Relaxed structures from a DFT study of one Cd atom on free-standing graphene with a divacancy whose 4 rim atoms are replaced by N

They can include metastable forms and reference structures, such as a clean host or a free molecule. Learned potentials proposed many of the starting structures, and made any amorphous part.

A slab (C66CdN4), relaxed in r2SCAN+rVV10:
71
Lattice="14.7285 0 0 -7.3642 12.7552 0 0 0 14" pbc="T T F"
C 3.083 3.926 6.333
C 5.54 3.9 6.349
C 1.857 4.634 6.333
C 4.311 4.613 6.292
C 1.837 6.042 6.292
C 4.297 6.022 6.255
C 6.756 6.007 6.345
C 0.605 6.748 6.349
C 3.064 6.734 6.255
C 5.525 6.714 6.286
C 3.05 8.143 6.286
C 5.505 8.122 6.321
C 4.279 8.83 6.321
C 1.822 8.856 6.345
C 3.089 2.521 6.445
C 5.543 2.486 6.421
C 0.636 3.938 6.445
C 8 3.884 6.448
C 6.768 4.596 6.369
C -0.621 6.045 6.422
C 7.982 6.711 6.416
C 0.594 8.16 6.369
C 6.725 8.818 6.433
C -0.639 8.872 6.448
C 4.272 10.235 6.432
C 1.819 10.27 6.416
C 9.217 0.341 6.534
C 6.748 0.357 6.502
C 4.311 1.795 6.474
C 6.77 1.771 6.47
C 9.245 1.758 6.549
C 8.01 2.47 6.486
C 10.464 3.869 6.55
C -0.604 4.632 6.474
C 9.23 4.583 6.485
C 11.677 4.601 6.536
C -3.067 6.023 6.502
C 9.215 6.006 6.467
C -1.854 6.749 6.47
C 10.429 6.732 6.501
C 7.965 8.124 6.465
C -4.316 8.154 6.534
C -1.868 8.173 6.486
C -3.102 8.887 6.55
C -0.649 10.286 6.485
C 0.592 10.985 6.467
C 3.05 10.961 6.465
C -1.856 12.415 6.536
C 0.614 12.399 6.501
C 4.288 0.382 6.56
C 1.888 1.819 6.599
C 10.496 2.443 6.6
C 0.63 2.546 6.598
C -1.815 3.906 6.56
C 9.177 8.85 6.554
C 6.732 10.21 6.586
C -3.134 10.312 6.6
C 5.474 10.937 6.586
C -1.883 10.998 6.55
C 3.074 12.374 6.554
C 11.7 0.277 6.683
C 11.745 1.722 6.686
C 12.974 2.484 6.688
C -5.613 10.272 6.684
C -4.384 11.034 6.686
C -4.338 12.479 6.689
N 1.899 0.476 6.783
N -0.539 1.884 6.783
N 7.9 10.872 6.775
N 5.463 12.279 6.774
Cd 7.361 12.753 7.745

A slab (C66N4), relaxed in r2SCAN+rVV10:
70
Lattice="14.7285 0 0 -7.3642 12.7552 0 0 0 14" pbc="T T F"
C 6.785 10.267 6.83
N 7.931 10.926 6.815
C 5.497 11.011 6.832
N 5.495 12.333 6.817
C 11.712 0.276 6.917
C 6.758 6.012 6.939
C 5.524 6.725 6.93
C 7.981 6.712 6.93
C 3.06 8.148 6.933
C 5.516 8.136 6.904
C 7.966 8.135 6.907
C 4.285 8.846 6.907
C 6.741 8.842 6.886
C 1.826 8.86 6.945
C 9.179 8.856 6.926
C -5.619 10.282 6.911
C 1.821 10.269 6.943
C 4.285 10.261 6.892
C 3.06 10.967 6.919
C 3.078 12.378 6.939
C 9.218 0.342 6.974
C 6.75 0.355 7.008
C 11.74 1.725 6.999
C 6.769 1.771 7.009
C 9.243 1.753 6.982
C 10.502 2.44 6.994
C 5.541 2.487 7.023
C 8.008 2.467 6.99
C -1.817 3.9 7.043
C 3.076 3.909 7.032
C 5.536 3.895 6.996
C 7.998 3.885 6.978
C 10.467 3.874 6.998
C -0.605 4.621 7.045
C 1.845 4.619 7.029
C 4.301 4.607 6.993
C 6.768 4.595 6.969
C 9.231 4.586 6.976
C 11.676 4.6 7.006
C -3.07 6.025 6.988
C -0.619 6.043 7.009
C 1.837 6.03 6.989
C 4.295 6.023 6.957
C 9.214 6.007 6.957
C -1.852 6.749 6.992
C 0.603 6.743 6.988
C 3.066 6.732 6.956
C 10.431 6.731 6.966
C -4.315 8.155 6.957
C -1.87 8.17 6.98
C 0.593 8.16 6.968
C -3.106 8.882 6.972
C -0.637 8.87 6.977
C -3.141 10.316 6.994
C -0.647 10.289 6.986
C -4.379 11.031 6.999
C -1.881 11.002 7.008
C 0.593 10.984 6.972
C -1.856 12.413 7.023
C 0.611 12.4 6.986
C 4.284 0.378 7.057
C 4.302 1.788 7.059
C 3.077 2.495 7.074
C 12.98 2.474 7.078
C 0.62 3.913 7.067
C -4.35 12.48 7.084
N 1.868 0.424 7.185
C 1.865 1.746 7.153
N -0.569 1.831 7.182
C 0.577 2.49 7.15
